Relaxed structures: P-3m1 TiTe2(0001) on Pn-3m Cu2O(111)

7 cells of TiTe2(0001) on 3 of Cu2O(111), with [5-4-10] along [1-21]; the film is strained by +3.8% and +3.8% in the plane and −4.6% along its normal. The learned potential PET-MAD placed the film on the substrate, for up to three pairs of terminations. DFT then relaxed up to 6 Å on each side of the interface, with the rest of the substrate held and the rest of the film rigid, and the same atoms of each slab alone.

The interface (108 Cu, 54 O, 28 Te and 14 Ti atoms), relaxed in r2SCAN+rVV10:
204
Lattice="0 10.3853 0 -8.9939 -5.1927 0 0 0 46.08" pbc="T T F"
O -2.997 1.243 6.885
O -5.995 6.436 6.885
O 0.001 6.436 6.885
Cu -4.477 0.443 7.539
Cu -7.475 5.636 7.539
Cu -1.479 5.636 7.539
Cu -6.021 -2.27 7.551
Cu -7.505 0.474 7.556
Cu -1.509 0.474 7.556
Cu -3.023 2.923 7.551
Cu -4.507 5.667 7.556
Cu -0.025 8.116 7.551
Cu -8.928 -2.817 7.768
Cu -5.93 2.376 7.768
Cu -2.932 7.569 7.768
O -5.997 -0.485 8.042
O -2.999 4.707 8.042
O -0.001 9.9 8.042
O -3.014 -1.74 9.331
O -6.012 3.453 9.331
O -0.016 3.453 9.331
Cu -5.992 -0.223 9.88
Cu -3.006 -0.016 9.909
Cu -8.989 4.969 9.88
Cu -2.994 4.97 9.88
Cu -6.004 5.177 9.909
Cu -0.008 5.177 9.909
Cu -7.521 -2.576 10.003
Cu -4.494 -2.589 9.996
Cu -7.492 2.603 9.996
Cu -4.523 2.617 10.003
Cu -1.496 2.603 9.996
Cu -1.525 7.809 10.003
O -3.011 1.713 10.517
O -6.009 6.906 10.517
O -0.013 6.906 10.517
O -5.996 0 11.715
O 0 0 11.715
O -2.998 5.193 11.715
Cu -5.996 -3.462 12.327
Cu -7.495 -0.865 12.327
Cu -4.497 -0.865 12.327
Cu -1.499 -0.865 12.327
Cu -5.996 1.731 12.327
Cu -2.998 1.731 12.327
Cu 0 1.731 12.327
Cu -7.495 4.327 12.327
Cu -4.497 4.327 12.327
Cu -1.499 4.327 12.327
Cu -2.998 6.923 12.327
Cu 0 6.924 12.327
O -2.998 -1.731 12.939
O -5.996 3.462 12.939
O 0 3.462 12.939
O -5.996 -3.462 14.163
O -2.998 1.731 14.163
O 0 6.924 14.163
Cu -7.495 -4.327 14.775
Cu -5.996 -1.731 14.775
Cu -2.998 -1.731 14.775
Cu -7.495 0.865 14.775
Cu -4.497 0.865 14.775
Cu -1.499 0.865 14.775
Cu -5.996 3.462 14.775
Cu -2.998 3.462 14.775
Cu 0 3.462 14.775
Cu -4.497 6.058 14.775
Cu -1.499 6.058 14.775
Cu 0 8.654 14.775
O -5.996 0 15.386
O 0 0 15.386
O -2.998 5.193 15.386
O -2.998 -1.731 16.61
O -5.996 3.462 16.61
O 0 3.462 16.61
Cu -7.495 -2.596 17.222
Cu -4.497 -2.596 17.222
Cu -5.996 0 17.222
Cu -2.998 0 17.222
Cu 0 0 17.222
Cu -7.495 2.596 17.222
Cu -4.497 2.596 17.222
Cu -1.499 2.596 17.222
Cu -5.996 5.193 17.222
Cu -2.998 5.193 17.222
Cu 0 5.193 17.222
Cu -1.499 7.789 17.222
O -5.996 -3.462 17.834
O -2.998 1.731 17.834
O 0 6.924 17.834
O -5.996 0 19.058
O 0 0 19.058
O -2.998 5.193 19.058
Cu -5.996 -3.462 19.67
Cu -7.495 -0.865 19.67
Cu -4.497 -0.865 19.67
Cu -1.499 -0.865 19.67
Cu -5.996 1.731 19.67
Cu -2.998 1.731 19.67
Cu 0 1.731 19.67
Cu -7.495 4.327 19.67
Cu -4.497 4.327 19.67
Cu -1.499 4.327 19.67
Cu -2.998 6.923 19.67
Cu 0 6.924 19.67
O -2.998 -1.731 20.282
O -5.996 3.462 20.282
O 0 3.462 20.282
O -5.996 -3.462 21.506
O -2.998 1.731 21.506
O 0 6.923 21.506
Cu -7.495 -4.327 22.118
Cu -5.996 -1.731 22.118
Cu -2.998 -1.731 22.118
Cu -7.495 0.865 22.118
Cu -4.497 0.865 22.118
Cu -1.499 0.865 22.118
Cu -5.996 3.462 22.118
Cu -2.998 3.462 22.118
Cu 0 3.462 22.118
Cu -4.497 6.058 22.118
Cu -1.499 6.058 22.118
Cu 0 8.654 22.118
O -5.997 0 22.684
O 0 0.001 22.685
O -2.997 5.192 22.684
O -2.999 -1.727 23.943
O -5.997 3.463 23.938
O -0.002 3.465 23.947
Cu -6.009 -0.014 24.505
Cu -0.007 0.017 24.506
Cu -2.98 5.197 24.505
Cu -7.497 -2.597 24.617
Cu -4.525 -2.606 24.559
Cu -2.998 0.034 24.56
Cu -7.511 2.577 24.561
Cu -4.471 2.597 24.56
Cu -1.505 2.603 24.619
Cu -6.009 5.218 24.559
Cu 0 5.199 24.618
Cu -1.474 7.777 24.56
O -6.008 -3.464 25.291
O -8.986 1.728 25.296
O -2.998 1.746 25.295
O -5.998 -0.034 26.326
O -0.03 0.018 26.327
O -2.972 5.225 26.326
Cu -5.928 1.744 26.728
Cu -7.517 4.263 26.726
Cu -4.542 4.386 26.726
Cu -7.523 -0.908 26.826
Cu -4.478 -0.943 26.771
Cu -1.582 -0.837 26.77
Cu -0.027 1.776 26.825
Cu -1.454 4.339 26.824
Cu -2.943 6.995 26.772
Cu -3.192 1.256 27.146
Cu -5.494 7.012 27.143
Cu -0.328 7.327 27.147
O -5.993 3.463 27.244
O -2.999 -1.72 27.44
O -0.007 3.466 27.409
Te -8.559 -3.948 29.649
Te -7.304 -0.222 29.65
Te -3.412 0.627 29.583
Te -2.167 4.194 29.645
Te -4.85 7.139 29.582
Te -0.767 7.833 29.584
Te -6.013 3.468 29.863
Ti -5.196 -0.966 31.23
Ti -1.256 -0.205 31.228
Ti -2.565 6.383 31.226
Ti -0.009 3.466 31.275
Ti -7.658 1.93 31.364
Ti -3.854 2.805 31.354
Ti -6.506 5.665 31.358
Te -3.003 -1.728 32.767
Te -6.845 -2.439 32.905
Te -5.51 1.192 32.935
Te -1.7 1.957 32.904
Te -8.217 4.181 32.935
Te -4.275 5.029 32.934
Te -0.47 5.687 32.907
Te -8.57 -3.952 36.07
Te -7.285 -0.242 36.07
Te -3.431 0.499 36.07
Te -6 3.466 36.07
Te -2.146 4.208 36.07
Te -4.715 7.175 36.07
Te -0.861 7.917 36.07
Ti -8.984 -1.73 37.709
Ti -5.129 -0.988 37.709
Ti -1.275 -0.247 37.709
Ti -7.699 1.979 37.709
Ti -3.844 2.72 37.709
Ti -6.414 5.688 37.709
Ti -2.559 6.429 37.709
Te -6.854 -2.471 39.349
Te -2.999 -1.729 39.349
Te -5.569 1.238 39.349
Te -1.714 1.98 39.349
Te -8.138 4.205 39.349
Te -4.284 4.947 39.349
Te -0.429 5.689 39.349

The strained slab of P-3m1 TiTe2(0001) alone (28 Te and 14 Ti atoms), relaxed in r2SCAN+rVV10:
42
Lattice="0 10.3853 0 -8.9939 -5.1927 0 0 0 23.04" pbc="T T F"
Te -8.589 -3.947 6.606
Te -7.303 -0.238 6.606
Te -3.449 0.504 6.606
Te -6.019 3.471 6.606
Te -2.164 4.213 6.607
Te -4.734 7.18 6.606
Te -0.88 7.922 6.606
Ti -5.157 -0.983 8.251
Ti -1.303 -0.241 8.251
Ti -7.728 1.984 8.251
Ti -3.873 2.726 8.251
Ti -0.018 3.467 8.251
Ti -6.443 5.693 8.251
Ti -2.589 6.435 8.251
Te -6.868 -2.467 9.878
Te -3.014 -1.725 9.879
Te -5.584 1.242 9.878
Te -1.73 1.984 9.878
Te -8.153 4.209 9.878
Te -4.299 4.951 9.878
Te -0.445 5.693 9.878
Te -8.583 -3.947 13.029
Te -7.298 -0.238 13.029
Te -3.443 0.504 13.029
Te -6.013 3.471 13.029
Te -2.159 4.213 13.029
Te -4.728 7.181 13.029
Te -0.874 7.922 13.029
Ti -5.142 -0.984 14.668
Ti -1.287 -0.242 14.668
Ti -7.712 1.984 14.668
Ti -3.857 2.725 14.668
Ti -0.002 3.467 14.668
Ti -6.427 5.693 14.668
Ti -2.572 6.434 14.668
Te -6.866 -2.466 16.308
Te -3.012 -1.724 16.308
Te -5.581 1.243 16.308
Te -1.727 1.985 16.308
Te -8.151 4.21 16.308
Te -4.296 4.952 16.308
Te -0.442 5.694 16.308
